Relaxed structures from a DFT study of the reaction B-N + H2 → B-H + H-N of one molecule with one B-N bond in amorphous SiBCN with 8% H (modelled as Si28B24N54C8H10)

They can include metastable forms, forms that only their symmetry keeps from distorting, and reference structures, such as a clean host or a free molecule. Many lattices were held, and may come from another functional. Learned potentials proposed many of the starting structures, and made any amorphous part.

A cell of the film with the gas or its products, at a minimum along the reaction's path (24 B, 8 C, 12 H, 54 N and 28 Si atoms), relaxed in r2SCAN+rVV10:
126
Lattice="11.104 -0.0794 -0.009 -0.0814 11.1302 0.3757 -0.0096 0.3697 10.8631" pbc="T T T"
N 10.931 7.217 0.324
Si 5.975 3.862 0.388
N 5.638 5.517 0.365
C 2.518 7.567 0.544
N 9.117 8.976 0.623
N 3.876 10.178 0.577
N 10.818 3.344 0.824
B 8.153 7.853 0.79
N 2.305 4.808 0.856
N 10.976 10.352 1.216
H 5.503 5.86 1.324
B 2.236 6.172 1.331
Si 5.769 8.368 1.33
C 2.172 1.75 1.447
B 9.502 10.181 1.356
Si 3.95 2.281 1.464
Si 1.352 3.436 1.503
B 4.852 10.837 1.489
Si 2.964 9.037 1.664
N 8.983 0.06 1.843
N 4.651 0.822 1.94
Si 10.723 6.483 1.875
N 7.187 7.525 1.871
N 6.158 3.384 1.995
B 9.993 3.655 1.998
C 6.043 10.037 1.98
N 9.597 5.032 2.243
B 0.502 9.983 2.423
N 1.297 6.382 2.455
C 4.344 8.233 2.561
N 1.947 10.05 2.679
N 3.93 3.393 2.835
B 5.094 4.231 2.791
Si 2.113 0.568 2.906
N 9.945 7.519 2.895
Si 7.396 10.755 2.947
B 7.008 2.836 3.035
N 9.945 2.648 3.177
N 5.276 5.493 3.244
B 5.071 9.461 3.173
Si 10.061 0.142 3.336
N 1.188 3.42 3.32
B 8.503 5.095 3.284
B 0.218 2.347 3.406
B 9.61 8.806 3.427
N 0.506 0.992 3.549
N 10.679 9.71 3.544
Si 4.95 0.708 3.671
C 6.8 1.256 3.654
N 7.852 3.847 3.669
Si 7.355 7.487 3.663
Si 4.486 6.845 3.787
B 1.529 6.591 3.862
C 8.169 9.104 3.949
Si 2.795 2.979 4.029
B 9.869 6.632 4.043
N 3.226 1.24 4.144
N 8.464 6.208 4.239
N 4.931 10.124 4.47
Si 9.153 3.153 4.647
N 2.87 6.587 4.584
N 5.897 7.576 4.628
N 8.963 0.14 4.689
C 0.187 6.406 4.704
B 7.865 1.15 4.808
H 6.013 4.103 5.066
Si 0.671 4.615 5.237
B 8.147 9.987 5.194
N 2.358 3.926 5.404
Si 5.684 8.974 5.603
N 8.181 2.213 5.728
N 10.285 3.846 5.745
Si 2.912 5.468 5.927
N 5.994 3.609 5.966
H 0.821 9.225 6.209
N 7.13 9.755 6.181
B 7.37 3.226 6.379
Si 0.181 6.966 6.515
N 4.383 5.408 6.747
N 1.254 5.573 6.838
H 8.954 6.736 6.933
N 4.836 8.319 6.935
B 5.119 4.111 6.953
N 0.762 8.56 6.982
H 7.106 10.264 7.06
N 9.82 6.277 7.221
Si 9.696 4.535 7.292
N 8.032 4.043 7.432
H 4.169 8.915 7.431
Si 4.929 6.762 7.699
H 4.633 1.047 7.923
B 1.09 4.875 8.168
N 5.394 3.56 8.29
H 7.757 0.619 8.374
N 10.926 4.155 8.527
N 6.363 6.234 8.546
Si 6.831 4.516 8.617
Si 1.213 8.978 8.631
N 4.318 1.28 8.867
N 2.311 5.114 8.89
B 2.483 6.538 8.934
N 3.765 7.084 8.921
N 2.854 9.674 9.072
B 4.71 2.636 9.237
N 1.289 7.351 9.215
H 7.293 11.357 9.261
N 10.421 1.525 9.74
H 8.568 7.563 9.671
N -0.043 9.719 9.675
H 9.405 1.45 9.792
N 1.821 0.688 9.992
Si 11.05 3.139 9.983
Si 3.76 8.396 10.034
Si 3.213 11.136 9.951
Si 6.367 6.962 10.148
N 1.641 3.086 10.155
N 7.318 4.001 10.18
Si 2.846 4.312 10.278
N 8.005 7.364 10.497
N 5.446 8.433 10.484
Si 0.167 11.279 10.452
C 4.413 3.345 10.648
H 8.136 4.484 10.566
B 1.164 7.62 10.633
B 10.337 8.84 10.745
B 1.922 1.85 10.842

A cell of the film after the reaction (24 B, 8 C, 12 H, 54 N and 28 Si atoms), relaxed in r2SCAN+rVV10:
126
Lattice="11.104 -0.0794 -0.009 -0.0814 11.1302 0.3757 -0.0096 0.3697 10.8631" pbc="T T T"
Si 5.951 3.798 0.33
N 5.676 5.463 0.327
N 10.93 7.217 0.278
N 10.866 3.466 0.53
C 2.51 7.536 0.471
N 3.878 10.123 0.511
N 9.096 8.959 0.578
B 8.141 7.828 0.723
N 2.286 4.776 0.786
H 8.706 3.26 1.102
B 9.698 3.924 1.201
N 10.943 10.333 1.183
H 5.576 5.807 1.289
B 2.241 6.143 1.25
Si 5.757 8.335 1.266
B 9.475 10.161 1.341
C 2.088 1.77 1.382
Si 3.892 2.251 1.389
B 4.832 10.798 1.431
Si 1.266 3.476 1.472
Si 2.95 8.991 1.599
N 8.961 0.027 1.844
Si 10.76 6.514 1.835
N 7.176 7.489 1.804
N 4.573 0.774 1.887
N 6.122 3.307 1.949
C 6.024 10.007 1.931
N 9.654 5.061 2.081
N 1.324 6.363 2.39
B 0.47 9.982 2.4
C 4.334 8.181 2.498
H 9.446 2.352 2.557
N 1.935 10.012 2.605
N 3.856 3.388 2.736
B 5.062 4.174 2.729
Si 2.16 0.522 2.828
N 9.964 7.528 2.861
Si 7.385 10.687 2.923
B 7.003 2.765 2.971
B 8.579 5.013 3.148
B 5.05 9.412 3.115
N 5.278 5.425 3.198
N 1.042 3.395 3.288
Si 10.045 0.171 3.424
B 9.598 8.799 3.412
N 9.866 2.109 3.459
B 0.231 2.199 3.456
N 7.946 3.736 3.54
N 10.646 9.72 3.529
Si 4.94 0.659 3.616
N 0.62 0.879 3.575
C 6.786 1.19 3.624
Si 7.351 7.415 3.593
Si 4.482 6.786 3.72
B 1.54 6.562 3.797
C 8.144 9.035 3.926
Si 2.763 2.942 3.954
B 9.872 6.606 3.974
N 3.245 1.224 4.087
N 8.487 6.117 4.121
N 4.905 10.07 4.412
N 2.866 6.55 4.516
C 0.184 6.358 4.619
N 5.888 7.506 4.566
Si 9.079 3.043 4.696
B 7.813 1.042 4.827
H 5.988 4.129 4.998
Si 0.631 4.556 5.095
N 8.821 11.144 5.136
B 8.101 9.873 5.204
N 2.318 3.897 5.311
Si 5.633 8.894 5.544
N 8.093 2.134 5.749
N 10.248 3.811 5.664
N 5.948 3.597 5.878
Si 2.868 5.437 5.856
H 0.784 9.205 6.145
N 7.071 9.629 6.173
B 7.299 3.186 6.339
Si 0.169 6.934 6.431
N 4.33 5.367 6.684
N 1.242 5.555 6.752
B 5.059 4.073 6.867
H 8.939 6.735 6.885
N 4.748 8.248 6.85
N 0.736 8.531 6.912
N 9.803 6.253 7.136
H 7.04 10.132 7.056
Si 9.661 4.518 7.202
H 4.085 8.851 7.342
N 7.989 4.036 7.352
Si 4.876 6.712 7.643
H 4.578 1.007 7.853
B 1.076 4.846 8.061
N 5.334 3.506 8.192
N 10.917 4.102 8.384
Si 6.765 4.473 8.528
N 6.316 6.19 8.485
Si 1.185 8.946 8.566
N 4.286 1.234 8.805
N 2.271 5.084 8.822
B 2.444 6.505 8.876
N 3.733 7.034 8.879
N 2.835 9.633 9.004
B 4.669 2.595 9.165
N 1.253 7.321 9.152
H 9.413 1.409 9.597
N 10.431 1.469 9.63
H 8.55 7.564 9.594
N -0.07 9.688 9.614
Si 0.001 3.147 9.793
Si 3.196 11.086 9.894
N 1.81 0.603 9.992
N 1.686 2.985 9.973
Si 3.747 8.36 9.97
N 7.222 3.886 10.059
Si 6.36 6.916 10.088
Si 2.812 4.263 10.199
H 8.115 4.208 10.423
N 7.997 7.345 10.422
N 5.432 8.382 10.422
Si 0.149 11.226 10.414
C 4.384 3.307 10.58
B 1.152 7.601 10.569
B 10.318 8.826 10.697
B 1.899 1.813 10.772

A cell of the film with the gas or its products, at a minimum along the reaction's path (24 B, 8 C, 12 H, 54 N and 28 Si atoms), relaxed in r2SCAN+rVV10:
126
Lattice="10.8707 -0.2289 -0.0519 -0.2231 10.5665 0.1916 -0.0563 0.1841 11.2328" pbc="T T T"
H 7.146 0.118 0.03
N 10.819 -0.016 0.276
Si 4.994 7.078 0.382
N 2.244 1.019 0.555
N 3.294 4.298 0.556
Si 8.491 2.107 0.737
H 2.541 3.629 0.657
N 9.21 3.651 0.799
B 0.859 1.192 0.905
N 6.689 7.336 0.918
N 8.715 8.87 0.998
B 9.368 10.197 1.118
Si 5.686 2.974 1.464
N 9.009 0.718 1.647
N 6.973 1.924 1.606
N 3.862 6.799 1.578
N 4.184 10.119 1.635
Si 3.277 0.814 1.904
N 0.601 2.096 1.973
Si 3.924 5.099 1.977
B 9.316 4.249 2.119
Si 7.094 5.936 2.151
Si 7.583 8.421 2.267
N 4.334 2.165 2.438
C 5.786 4.596 2.398
N 8.69 5.456 2.493
Si 7.635 0.801 2.694
N 6.76 9.778 2.832
B 0.489 3.14 2.964
B 0.645 1.073 3.062
N 10.058 3.519 3.129
Si 3.22 7.147 3.119
Si 5.058 9.644 3.06
H 0.916 7.51 3.229
N 2.815 5.379 3.298
C 2.066 0.474 3.352
N 1.788 8.002 3.435
C 7.366 7.171 3.56
N 4.549 8.157 3.729
N 10.493 0.874 4.016
B 8.52 6.072 4.038
N 5.213 0.203 4.132
Si 4.759 1.814 4.132
N 7.916 1.752 4.129
Si 9.516 2.345 4.235
C 1.495 3.134 4.225
B 2.328 1.839 4.252
B 2.498 4.372 4.374
Si 6.232 4.483 4.361
Si 1.596 9.386 4.418
Si 5.845 7.383 4.563
N 5.228 5.816 4.818
N 9.759 6.597 4.787
N 7.831 4.963 4.916
H 10.41 5.816 4.911
N -0.027 9.461 5.069
B 0.119 0.303 5.198
N 3.404 1.754 5.226
C 5.773 2.872 5.219
H 5.067 10.304 5.232
B 7.108 1.997 5.343
B 0.67 2.536 5.617
N 3.278 4.481 5.557
B 4.045 5.733 5.602
N 10.182 2.806 5.776
Si 10.184 7.884 5.853
N 2.549 9.364 5.858
Si 2.852 0.444 6.221
N 6.099 8.043 6.187
C 0.99 1.095 6.331
Si 4.313 3.438 6.439
B 7.953 5.116 6.386
N 7.764 1.426 6.515
B 7.496 7.676 6.536
N 8.662 8.538 6.64
C 3.704 6.745 6.696
N 0.69 7.547 6.89
Si 9.109 2.511 7.047
B 5.044 7.485 7.008
Si 2.397 7.992 6.952
N 7.652 6.356 7.143
N 8.141 3.937 7.254
N 5.234 4.659 7.384
H 0.517 6.658 7.366
N 3.953 0.203 7.535
B 7.218 1.118 7.811
N 3.556 2.757 7.879
B 4.293 5.712 8.018
Si 0.357 0.723 8.085
Si 6.624 3.955 8.097
Si 8.595 9.232 8.252
N 9.942 1.704 8.418
N 8.011 0.13 8.548
Si 4.571 1.502 8.485
N 5.197 7.124 8.481
C 6.289 2.138 8.57
N 2.952 8.582 8.562
N 10.206 9.579 8.635
B 2.76 10.041 8.623
Si 6.982 6.64 8.738
H -0.024 9.022 8.786
B 2.951 3.663 8.855
N 1.837 0.281 8.991
N 3.397 5.03 9.142
H 10.172 5.03 9.067
B 8.782 1.214 9.228
B 4.168 8.087 9.194
N 7.79 8.057 9.406
N 6.965 5.074 9.452
H -0.105 5.533 9.484
N 2.052 2.951 9.723
N 4.193 0.869 10.079
B 6.729 2.41 10.054
Si 2.512 1.335 10.153
N 8.09 1.96 10.314
H 1.512 3.492 10.389
B 6.001 4.754 10.475
N 4.454 8.514 10.548
B 3.737 5.078 10.557
N 5.923 3.375 10.929
N 5.029 5.749 10.888
Si 7.438 8.689 11.001
N 6.374 10.053 11.108
H 8.87 4.426 11.249
Si 4.676 10.139 11.195
H 0.107 10.268 11.152

A cell of the film after the reaction (24 B, 8 C, 12 H, 54 N and 28 Si atoms), relaxed in r2SCAN+rVV10:
126
Lattice="10.8707 -0.2289 -0.0519 -0.2231 10.5665 0.1916 -0.0563 0.1841 11.2328" pbc="T T T"
H 7.136 0.136 0.093
H 8.91 4.266 0.088
N 10.797 0.017 0.317
Si 4.996 7.106 0.42
N 2.225 1.046 0.616
N 3.289 4.333 0.607
H 2.532 3.671 0.718
Si 8.473 2.124 0.788
N 9.194 3.667 0.864
B 0.839 1.217 0.961
N 6.691 7.352 0.966
N 8.705 8.893 1.048
B 9.354 10.221 1.165
Si 5.666 2.997 1.513
N 3.867 6.844 1.614
N 8.984 0.734 1.697
N 6.953 1.946 1.651
N 4.161 10.146 1.688
Si 3.258 0.85 1.967
N 0.566 2.115 2.029
Si 3.927 5.145 2.018
B 9.3 4.255 2.189
Si 7.093 5.957 2.203
Si 7.571 8.439 2.314
C 5.785 4.622 2.445
N 4.325 2.196 2.485
N 8.691 5.473 2.556
Si 7.597 0.804 2.724
N 6.729 9.787 2.874
B 0.489 3.164 3.022
B 0.646 1.107 3.128
Si 5.03 9.668 3.111
N 10.025 3.511 3.206
Si 3.219 7.191 3.153
H 0.924 7.617 3.166
N 2.828 5.445 3.337
C 2.062 0.526 3.427
N 1.795 8.064 3.453
C 7.368 7.194 3.611
N 4.543 8.18 3.785
N 10.479 0.854 4.063
B 8.519 6.086 4.089
N 5.17 0.228 4.182
N 7.887 1.717 4.175
Si 4.724 1.844 4.183
Si 9.498 2.258 4.224
C 1.511 3.219 4.232
B 2.28 1.917 4.347
B 2.511 4.422 4.395
Si 6.227 4.5 4.411
Si 1.589 9.425 4.465
Si 5.846 7.414 4.612
H 10.537 5.959 4.753
N 9.757 6.614 4.839
N 5.25 5.846 4.873
N 7.833 4.978 4.972
N -0.029 9.467 5.116
B 0.111 0.311 5.257
N 3.384 1.806 5.309
C 5.768 2.886 5.263
H 4.999 10.325 5.281
B 7.087 1.998 5.381
N 3.306 4.513 5.57
B 4.06 5.759 5.643
H 10.05 3.896 5.654
N 10.113 2.879 5.797
B 0.822 2.747 5.936
Si 10.187 7.901 5.906
N 2.543 9.392 5.906
N 6.095 8.078 6.239
Si 2.812 0.474 6.279
C 0.931 1.104 6.375
B 7.923 5.144 6.442
Si 4.282 3.443 6.475
N 7.752 1.43 6.561
B 7.487 7.701 6.587
H 1.304 3.514 6.718
C 3.703 6.77 6.737
N 8.663 8.548 6.691
N 0.691 7.561 6.94
Si 2.397 8.017 6.996
Si 9.04 2.514 7.134
B 5.038 7.511 7.055
N 7.633 6.378 7.193
N 8.115 3.958 7.308
N 5.215 4.674 7.428
H 0.53 6.668 7.412
N 3.925 0.228 7.59
B 7.197 1.12 7.864
N 3.554 2.782 7.943
Si 0.351 0.734 8.129
Si 6.593 3.972 8.149
B 4.278 5.731 8.059
Si 8.589 9.241 8.305
Si 4.552 1.522 8.54
N 9.917 1.72 8.461
N 5.188 7.147 8.528
N 7.995 0.139 8.598
C 6.277 2.149 8.619
N 2.942 8.602 8.611
N 10.191 9.597 8.703
B 2.743 10.062 8.679
Si 6.962 6.659 8.79
B 2.938 3.687 8.908
H -0.035 9.046 8.868
N 1.821 0.298 9.058
N 3.383 5.057 9.19
B 4.16 8.111 9.239
B 8.761 1.225 9.283
N 6.952 5.091 9.498
N 7.779 8.072 9.457
N 2.043 2.975 9.782
N 4.18 0.895 10.137
B 6.713 2.426 10.104
Si 2.498 1.359 10.213
N 8.075 1.976 10.365
H 1.508 3.518 10.45
B 5.989 4.773 10.523
B 3.726 5.108 10.603
N 4.456 8.542 10.588
N 5.023 5.773 10.933
N 5.909 3.395 10.975
Si 7.429 8.712 11.051
N 6.363 10.074 11.164
H 0.085 10.306 11.186
Si 4.662 10.165 11.251

A cell of the film with the gas or its products, at a minimum along the reaction's path (24 B, 8 C, 12 H, 54 N and 28 Si atoms), relaxed in r2SCAN+rVV10:
126
Lattice="10.8446 0.0363 -0.2325 0.0377 11.1321 0.0623 -0.2344 0.0622 10.9848" pbc="T T T"
N 6.216 0.462 0.055
N 4.535 4.089 0.088
H 8.726 0.965 0.178
N 7.989 6.845 0.161
B 2.154 7.234 0.26
N 4.04 1.281 0.374
Si 3.343 2.839 0.356
C 7.301 4.061 0.542
N 3.576 7.675 0.49
N 8.347 1.831 0.553
H 0.158 7.721 0.734
B 5.766 4.565 0.848
N 1.113 8.041 0.895
C 1.253 11.086 1.007
B 6.192 9.021 1.285
Si 5.21 0.377 1.44
N 5.709 5.732 1.728
Si 7.237 6.692 1.674
N 5.05 9.805 1.74
Si 1.169 9.459 1.923
N 2.569 2.622 1.975
B 8.049 4.271 1.999
Si 1.51 1.284 2.076
Si 3.895 8.519 2.066
Si 7.733 1.651 2.167
N 6.933 8.277 2.276
N 8.552 0.243 2.581
N 6.069 1.196 2.642
N 8.195 5.616 2.556
H 2.695 5.161 2.761
N 2.624 9.341 2.81
N 8.338 3.147 2.892
N 10.785 9.677 2.866
H 7.991 10.622 2.971
Si 10.085 0.086 3.235
N 3.48 4.731 3.249
Si 4.844 5.739 3.22
N 0.311 1.452 3.281
N 4.353 7.38 3.34
Si 3.238 3.077 3.571
B 6.689 8.329 3.712
Si 5.317 0.893 4.217
Si 7.63 5.764 4.157
B 2.779 9.964 4.17
B 0.609 2.305 4.446
N 6.002 5.111 4.416
C 3.595 0.111 4.453
N 4.67 2.566 4.462
N 7.392 7.399 4.522
N 5.678 9.034 4.51
Si 8.727 3.314 4.608
B 4.599 8.096 4.606
N 2.001 2.617 4.719
Si 0.036 9.237 4.824
N 8.866 5.01 5.022
H 10.419 6.988 4.976
C 9.97 10.856 5.053
N 10.368 2.72 5.209
N 10.074 7.91 5.223
N 7.259 2.81 5.337
Si 5.739 3.651 5.313
C 1.786 9.107 5.277
N 6.692 11.11 5.281
H 6.993 7.44 5.459
B 6.054 9.847 5.629
Si 2.743 1.296 5.725
H 2.599 4.053 5.669
N 3.919 7.895 5.837
Si 8.369 10.832 5.852
B 2.472 7.869 5.996
H 7.316 2.159 6.107
N 2.863 4.875 6.217
B 9.082 7.955 6.235
N 1.359 0.369 6.294
Si 10.524 0.966 6.335
B 8.912 5.324 6.424
B 1.991 10.161 6.387
N 8.446 9.227 6.611
H 5.814 6.364 6.772
N 5.049 3.785 6.949
B 1.816 5.575 6.931
N 8.757 6.668 6.949
N 8.809 0.906 6.976
Si 10.653 3.559 6.969
N 5.862 9.392 7.051
N 9.075 4.11 7.242
B 3.858 4.615 7.225
N 2.089 6.998 7.173
Si 4.307 8.776 7.288
N 3.065 9.969 7.327
H 5.674 0.595 7.536
C 3.362 1.794 7.512
B 4.865 2.427 7.473
H 5.926 6.288 7.506
N 6.013 1.552 7.643
N 0.864 4.787 7.759
N 0.261 2.081 7.891
Si 7.393 9.291 7.914
Si 7.661 1.286 8.231
B 3.148 6.772 8.201
Si 3.254 0.11 8.323
B 8.194 6.642 8.268
B 8.337 4.031 8.477
Si 1.79 2.06 8.649
C 3.452 5.263 8.67
N 3.999 7.842 8.684
N 7.968 5.355 8.94
N 7.7 7.887 8.876
N 7.473 10.727 8.923
N 7.971 2.785 9.193
N 1.872 0.435 9.35
Si 1.81 4.829 9.32
N 4.595 10.968 9.375
B 4.383 5.064 9.918
N 1.944 3.191 9.994
N 5.453 6.039 10.046
Si 6.141 10.439 9.956
Si 4.665 7.618 10.257
B 7.294 7.929 10.254
B 4.693 0.764 10.393
Si 7.092 5.541 10.359
N 1.409 6.099 10.485
B 1.484 0.18 10.611
H 0.395 6.087 10.626
B 7.675 2.895 10.666
C 6.091 8.787 10.716

A cell of the film with the gas or its products, at a minimum along the reaction's path (24 B, 8 C, 12 H, 54 N and 28 Si atoms), relaxed in r2SCAN+rVV10:
126
Lattice="10.8446 0.0363 -0.2325 0.0377 11.1321 0.0623 -0.2344 0.0622 10.9848" pbc="T T T"
N 6.27 0.458 0.087
H 8.786 0.96 0.203
N 4.602 4.08 0.17
N 8.062 6.843 0.184
B 2.222 7.223 0.246
N 4.094 1.27 0.418
Si 3.405 2.835 0.427
N 3.641 7.668 0.501
N 8.399 1.823 0.576
C 7.375 4.06 0.575
H 0.224 7.68 0.759
B 5.842 4.557 0.906
N 1.176 8.013 0.909
C 1.404 11.071 1.102
B 6.255 9.015 1.314
Si 5.272 0.371 1.476
Si 7.319 6.693 1.705
N 5.789 5.722 1.785
N 5.109 9.797 1.769
B 8.133 4.268 2.025
Si 1.235 9.425 1.957
N 2.692 2.63 2.077
Si 3.962 8.503 2.084
Si 1.726 1.212 2.24
Si 7.804 1.645 2.196
N 7.018 8.284 2.3
N 8.64 0.248 2.603
N 8.283 5.614 2.581
N 6.136 1.189 2.675
N 8.418 3.14 2.916
H 2.783 5.176 2.858
N 2.681 9.276 2.86
H 8.096 10.599 2.953
N 0.005 9.63 3.132
Si 10.172 0.088 3.266
Si 4.938 5.742 3.279
N 0.428 1.428 3.351
N 3.541 4.778 3.414
N 4.451 7.384 3.364
Si 3.306 3.109 3.693
B 6.769 8.333 3.735
Si 5.379 0.89 4.246
Si 7.713 5.753 4.182
B 2.819 9.938 4.197
C 3.612 0.123 4.447
B 0.695 2.282 4.509
N 4.754 2.553 4.532
N 6.097 5.087 4.454
N 7.435 7.382 4.548
N 5.768 9.06 4.523
Si 8.808 3.297 4.632
B 4.687 8.127 4.614
H 1.724 6.026 4.69
N 2.069 2.639 4.818
Si 0.075 9.229 4.862
H 0.702 4.762 4.997
N 8.921 4.984 5.057
H 10.565 7.013 5.101
C 10.022 10.858 5.084
N 10.434 2.701 5.255
Si 5.853 3.627 5.34
N 10.106 7.916 5.256
C 1.832 9.094 5.316
N 6.738 11.135 5.321
N 7.357 2.776 5.364
N 1.098 5.611 5.372
H 7.009 7.405 5.475
B 6.124 9.859 5.657
Si 2.784 1.303 5.785
N 3.999 7.953 5.834
Si 8.42 10.836 5.879
B 2.562 7.863 6
H 7.418 2.107 6.117
B 9.107 7.959 6.249
N 1.408 0.355 6.339
Si 10.577 0.95 6.381
B 8.97 5.316 6.449
B 2.038 10.147 6.426
N 8.476 9.232 6.631
B 1.454 5.731 6.757
H 4.872 5.912 6.848
N 8.858 0.901 7.013
N 5.146 3.747 6.975
N 8.775 6.664 6.962
N 2.268 6.881 7.105
N 5.916 9.411 7.076
Si -0.118 3.492 7.234
N 9.167 4.122 7.29
Si 4.371 8.782 7.311
N 3.112 9.953 7.368
B 4.895 2.388 7.514
B 4.542 4.931 7.459
H 5.712 0.574 7.642
C 3.412 1.768 7.558
N 6.05 1.534 7.701
N 1.01 4.724 7.732
N 0.317 2.059 7.948
Si 7.438 9.295 7.943
B 3.278 6.691 8.181
Si 7.714 1.28 8.27
B 8.205 6.635 8.277
Si 3.301 0.088 8.372
B 8.396 4.03 8.504
Si 1.846 2.038 8.711
C 3.577 5.221 8.718
N 4.092 7.796 8.67
N 7.984 5.347 8.948
N 7.729 7.881 8.893
N 7.529 10.722 8.963
N 8.029 2.783 9.22
Si 1.944 4.793 9.281
N 1.933 0.417 9.412
N 4.645 10.943 9.42
N 2.023 3.182 10.038
B 4.447 5.056 10.006
Si 6.199 10.43 9.996
N 5.515 6.034 10.121
Si 4.726 7.61 10.268
B 7.348 7.923 10.279
B 4.741 0.749 10.432
Si 7.153 5.538 10.393
N 1.506 6.116 10.409
H 0.486 6.118 10.495
B 1.595 0.175 10.695
B 7.736 2.893 10.694
C 6.148 8.778 10.747

A cell of the film after the reaction (24 B, 8 C, 12 H, 54 N and 28 Si atoms), relaxed in r2SCAN+rVV10:
126
Lattice="10.8446 0.0363 -0.2325 0.0377 11.1321 0.0623 -0.2344 0.0622 10.9848" pbc="T T T"
N 6.278 0.451 0.075
H 8.792 0.972 0.192
N 4.598 4.082 0.177
N 8.06 6.848 0.178
B 2.214 7.214 0.239
N 4.107 1.273 0.402
Si 3.402 2.831 0.455
N 3.635 7.659 0.498
N 8.395 1.83 0.563
C 7.375 4.065 0.571
H 0.213 7.662 0.753
B 5.842 4.558 0.906
N 1.164 8.001 0.897
C 1.55 11.05 1.179
B 6.247 9.017 1.308
Si 5.278 0.368 1.458
Si 7.32 6.699 1.702
N 5.793 5.723 1.786
N 5.095 9.797 1.762
B 8.137 4.274 2.019
Si 1.24 9.405 1.95
N 2.766 2.603 2.123
Si 3.963 8.486 2.078
Si 7.815 1.651 2.185
N 7.015 8.293 2.294
Si 1.961 1.084 2.442
N 8.67 0.265 2.587
N 8.286 5.62 2.577
N 6.142 1.19 2.657
N 8.425 3.145 2.909
H 2.779 5.208 2.904
N 2.664 9.191 2.887
H 8.145 10.588 2.9
N 0.008 9.629 3.125
Si 10.204 0.103 3.253
Si 4.95 5.742 3.284
N 0.504 1.396 3.381
N 3.543 4.806 3.45
N 4.475 7.382 3.36
Si 3.319 3.139 3.712
B 6.752 8.338 3.729
Si 5.375 0.905 4.216
Si 7.716 5.756 4.178
B 2.776 9.891 4.184
C 3.5 0.17 4.315
B 0.708 2.284 4.508
N 4.76 2.55 4.546
N 6.106 5.079 4.455
N 7.413 7.383 4.542
N 5.75 9.069 4.521
Si 8.815 3.301 4.626
B 4.679 8.125 4.611
H 1.699 6.045 4.7
N 2.071 2.682 4.839
Si 0.054 9.229 4.854
H 0.695 4.767 4.997
N 8.927 4.989 5.051
H 10.55 7.012 5.093
C 10.007 10.861 5.073
N 10.086 7.915 5.24
N 10.432 2.694 5.255
Si 5.863 3.625 5.35
C 1.811 9.092 5.327
N 6.701 11.148 5.316
N 7.367 2.778 5.362
N 1.076 5.62 5.378
H 6.985 7.4 5.468
B 6.11 9.862 5.656
Si 2.752 1.332 5.79
N 3.983 7.957 5.828
Si 8.404 10.843 5.864
B 2.547 7.859 6.005
H 7.443 2.105 6.11
B 9.09 7.961 6.235
N 1.393 0.363 6.337
Si 10.559 0.957 6.37
B 8.97 5.32 6.444
B 2.025 10.158 6.425
N 8.459 9.236 6.614
B 1.445 5.728 6.762
H 4.884 5.918 6.861
N 8.839 0.905 7.001
N 5.143 3.75 6.978
N 8.765 6.668 6.953
N 2.261 6.878 7.108
N 5.908 9.408 7.071
Si -0.12 3.488 7.239
N 9.167 4.128 7.286
Si 4.361 8.785 7.307
N 3.117 9.973 7.346
B 4.885 2.391 7.515
B 4.544 4.934 7.466
H 5.699 0.578 7.65
C 3.4 1.77 7.558
N 6.039 1.538 7.703
N 1.009 4.717 7.735
Si 7.433 9.296 7.934
N 0.303 2.053 7.958
B 3.272 6.689 8.183
Si 7.704 1.284 8.265
B 8.197 6.638 8.27
Si 3.291 0.092 8.377
B 8.391 4.035 8.496
Si 1.826 2.027 8.738
C 3.575 5.221 8.72
N 4.08 7.801 8.668
N 7.978 5.352 8.941
N 7.724 7.884 8.886
N 7.525 10.721 8.952
N 8.022 2.788 9.21
Si 1.945 4.783 9.285
N 1.941 0.415 9.442
N 4.647 10.941 9.409
B 4.442 5.054 10.011
Si 6.197 10.424 9.986
N 2.021 3.181 10.053
N 5.511 6.035 10.12
Si 4.719 7.608 10.264
B 7.344 7.925 10.273
B 4.749 0.751 10.417
Si 7.149 5.542 10.389
N 1.501 6.111 10.401
H 0.48 6.114 10.482
B 7.732 2.9 10.684
C 6.141 8.776 10.742
B 1.68 0.182 10.759
